Relaxed surfaces of IrRuCu2 (P-3m1)

Miller indices refer to the conventional cell with roughly a = 2.7 Å, c = 16.8 Å. A slab's termination, or an adsorbate's site, needn't be the most stable one. Unless it was free, the lattice is the bulk crystal's, which may come from another functional.

A (0001) slab (4 Cu, 2 Ir and 2 Ru atoms), relaxed in RPBE:
8
Lattice="2.7049 0 0 -1.3525 2.3425 0 0 0 29.5839" pbc="T T F"
Cu 0 1.562 7.257
Cu 1.352 0.781 9.277
Ru 0 0 11.467
Ir 1.352 0.781 13.618
Ir 0 1.562 15.966
Ru 0 0 18.117
Cu 0 1.562 20.307
Cu 1.352 0.781 22.327

A (0001) slab with O added as an adsorbate (28 Cu, 14 Ir, 1 O and 14 Ru atoms), relaxed in RPBE with the first 28 atoms held:
57
Lattice="-1.3525 7.0276 0 -6.7623 2.3425 0 0 0 29.5839" pbc="T T F"
Cu -2.705 1.562 6.007
Cu -6.762 3.904 6.007
Cu -4.057 3.904 6.007
Cu -1.352 3.904 6.007
Cu -5.41 6.247 6.007
Cu -2.705 6.247 6.007
Cu -6.762 8.589 6.007
Cu -1.352 0.781 8.027
Cu -5.41 3.123 8.027
Cu -2.705 3.123 8.027
Cu -6.762 5.466 8.027
Cu -4.057 5.466 8.027
Cu -1.352 5.466 8.027
Cu -5.41 7.808 8.027
Ru 0 0 10.217
Ru -4.057 2.343 10.217
Ru -1.352 2.343 10.217
Ru -5.41 4.685 10.217
Ru -2.705 4.685 10.217
Ru -6.762 7.028 10.217
Ru -4.057 7.028 10.217
Ir -1.352 0.781 12.368
Ir -5.41 3.123 12.368
Ir -2.705 3.123 12.368
Ir -6.762 5.466 12.368
Ir -4.057 5.466 12.368
Ir -1.352 5.466 12.368
Ir -5.41 7.808 12.368
Ir -2.705 1.562 14.722
Ir -6.764 3.903 14.72
Ir -4.057 3.904 14.722
Ir -1.353 3.904 14.722
Ir -5.41 6.247 14.721
Ir -2.703 6.246 14.72
Ir -6.762 8.592 14.72
Ru 0 0 16.864
Ru -4.056 2.341 16.879
Ru -1.352 2.345 16.879
Ru -5.412 4.688 16.864
Ru -2.707 4.684 16.879
Ru -6.759 7.028 16.864
Ru -4.059 7.024 16.864
Cu -5.41 6.247 19.039
Cu -2.675 1.547 19.065
Cu -6.764 3.901 19.056
Cu -4.085 3.885 19.065
Cu -1.355 3.937 19.065
Cu -2.701 6.247 19.056
Cu -6.765 8.592 19.056
Cu -2.705 3.123 21.045
Cu -4.103 5.432 21.041
Cu -6.769 5.522 21.041
Cu -5.358 7.786 21.041
Cu -1.419 0.818 21.172
Cu -5.344 3.163 21.172
Cu -1.351 5.389 21.172
O 0 0 22.149

A (0001) slab with O added as an adsorbate (28 Cu, 14 Ir, 1 O and 14 Ru atoms), relaxed in RPBE with the first 28 atoms held:
57
Lattice="-1.3525 7.0276 0 -6.7623 2.3425 0 0 0 29.5839" pbc="T T F"
Cu -2.705 1.562 6.007
Cu -6.762 3.904 6.007
Cu -4.057 3.904 6.007
Cu -1.352 3.904 6.007
Cu -5.41 6.247 6.007
Cu -2.705 6.247 6.007
Cu -6.762 8.589 6.007
Cu -1.352 0.781 8.027
Cu -5.41 3.123 8.027
Cu -2.705 3.123 8.027
Cu -6.762 5.466 8.027
Cu -4.057 5.466 8.027
Cu -1.352 5.466 8.027
Cu -5.41 7.808 8.027
Ru 0 0 10.217
Ru -4.057 2.343 10.217
Ru -1.352 2.343 10.217
Ru -5.41 4.685 10.217
Ru -2.705 4.685 10.217
Ru -6.762 7.028 10.217
Ru -4.057 7.028 10.217
Ir -1.352 0.781 12.368
Ir -5.41 3.123 12.368
Ir -2.705 3.123 12.368
Ir -6.762 5.466 12.368
Ir -4.057 5.466 12.368
Ir -1.352 5.466 12.368
Ir -5.41 7.808 12.368
Ir -2.706 1.563 14.721
Ir -6.761 3.904 14.721
Ir -4.057 3.904 14.722
Ir -1.353 3.907 14.72
Ir -5.412 6.245 14.72
Ir -2.705 6.245 14.721
Ir -6.759 8.588 14.72
Ru -4.061 2.339 16.872
Ru -1.348 2.339 16.865
Ru -5.411 4.69 16.872
Ru -2.7 4.684 16.872
Ru -6.762 7.028 16.882
Ru -4.057 7.033 16.865
Ru -1.358 7.025 16.865
Cu -2.698 1.592 19.058
Cu -6.74 3.883 19.058
Cu -4.057 3.904 19.052
Cu -1.364 3.882 19.056
Cu -5.384 6.248 19.056
Cu -2.735 6.238 19.058
Cu -6.776 8.611 19.056
Cu -1.352 0.781 21.038
Cu -6.813 5.487 21.042
Cu -1.309 5.499 21.042
Cu -5.403 7.754 21.042
Cu -5.471 3.082 21.193
Cu -2.638 3.091 21.193
Cu -4.063 5.54 21.193
O -4.057 3.904 22.181

A (0001) slab with CO added as an adsorbate (1 C, 28 Cu, 14 Ir, 1 O and 14 Ru atoms), relaxed in RPBE with the first 28 atoms held:
58
Lattice="-1.3525 7.0276 0 -6.7623 2.3425 0 0 0 29.5839" pbc="T T F"
Cu -2.705 1.562 6.007
Cu -6.762 3.904 6.007
Cu -4.057 3.904 6.007
Cu -1.352 3.904 6.007
Cu -5.41 6.247 6.007
Cu -2.705 6.247 6.007
Cu -6.762 8.589 6.007
Cu -1.352 0.781 8.027
Cu -5.41 3.123 8.027
Cu -2.705 3.123 8.027
Cu -6.762 5.466 8.027
Cu -4.057 5.466 8.027
Cu -1.352 5.466 8.027
Cu -5.41 7.808 8.027
Ru 0 0 10.217
Ru -4.057 2.343 10.217
Ru -1.352 2.343 10.217
Ru -5.41 4.685 10.217
Ru -2.705 4.685 10.217
Ru -6.762 7.028 10.217
Ru -4.057 7.028 10.217
Ir -1.352 0.781 12.368
Ir -5.41 3.123 12.368
Ir -2.705 3.123 12.368
Ir -6.762 5.466 12.368
Ir -4.057 5.466 12.368
Ir -1.352 5.466 12.368
Ir -5.41 7.808 12.368
Ir -2.702 1.562 14.72
Ir -6.762 3.904 14.721
Ir -4.057 3.905 14.721
Ir -1.352 3.904 14.724
Ir -5.411 6.249 14.72
Ir -2.705 6.245 14.72
Ir -6.762 8.589 14.721
Ru -6.759 2.344 16.863
Ru -4.059 2.345 16.863
Ru -1.346 2.337 16.879
Ru -5.41 4.682 16.863
Ru -2.712 4.683 16.878
Ru -6.76 7.036 16.879
Ru -4.057 7.028 16.87
Cu -2.713 1.566 19.05
Cu -1.352 3.904 19.045
Cu -5.409 6.237 19.05
Cu -2.697 6.252 19.05
Cu -6.732 3.888 19.083
Cu -4.085 3.888 19.081
Cu -6.762 8.623 19.082
Cu -1.377 0.781 21.066
Cu -2.676 3.118 21.065
Cu -1.371 5.445 21.066
Cu -6.772 5.493 21.066
Cu -4.044 5.488 21.066
Cu -5.397 7.786 21.066
Cu -5.409 3.123 21.235
C -5.375 3.129 23.104
O -5.349 3.134 24.257

A (0001) slab with CO added as an adsorbate (1 C, 28 Cu, 14 Ir, 1 O and 14 Ru atoms), relaxed in RPBE with the first 28 atoms held:
58
Lattice="-1.3525 7.0276 0 -6.7623 2.3425 0 0 0 29.5839" pbc="T T F"
Cu -2.705 1.562 6.007
Cu -6.762 3.904 6.007
Cu -4.057 3.904 6.007
Cu -1.352 3.904 6.007
Cu -5.41 6.247 6.007
Cu -2.705 6.247 6.007
Cu -6.762 8.589 6.007
Cu -1.352 0.781 8.027
Cu -5.41 3.123 8.027
Cu -2.705 3.123 8.027
Cu -6.762 5.466 8.027
Cu -4.057 5.466 8.027
Cu -1.352 5.466 8.027
Cu -5.41 7.808 8.027
Ru 0 0 10.217
Ru -4.057 2.343 10.217
Ru -1.352 2.343 10.217
Ru -5.41 4.685 10.217
Ru -2.705 4.685 10.217
Ru -6.762 7.028 10.217
Ru -4.057 7.028 10.217
Ir -1.352 0.781 12.368
Ir -5.41 3.123 12.368
Ir -2.705 3.123 12.368
Ir -6.762 5.466 12.368
Ir -4.057 5.466 12.368
Ir -1.352 5.466 12.368
Ir -5.41 7.808 12.368
Ir -2.702 1.563 14.72
Ir -6.764 3.906 14.724
Ir -4.059 3.903 14.72
Ir -1.353 3.908 14.72
Ir -5.41 6.248 14.717
Ir -2.704 6.246 14.724
Ir -6.761 8.592 14.724
Ru 0 0.002 16.866
Ru -4.049 2.341 16.875
Ru -1.354 2.353 16.876
Ru -5.406 4.687 16.867
Ru -2.712 4.681 16.876
Ru -6.764 7.026 16.867
Ru -4.06 7.033 16.867
Cu -5.41 6.249 19.047
Cu -6.761 8.589 19.05
Cu -2.663 1.552 19.076
Cu -6.761 3.908 19.051
Cu -4.09 3.875 19.076
Cu -1.364 3.949 19.077
Cu -2.707 6.249 19.051
Cu -2.705 3.126 21.085
Cu -4.081 5.441 21.066
Cu -6.773 5.502 21.065
Cu -5.375 7.803 21.065
Cu -1.336 0.77 21.158
Cu -5.43 3.118 21.159
Cu -1.35 5.49 21.159
C -6.758 2.345 22.569
O -6.761 2.346 23.749
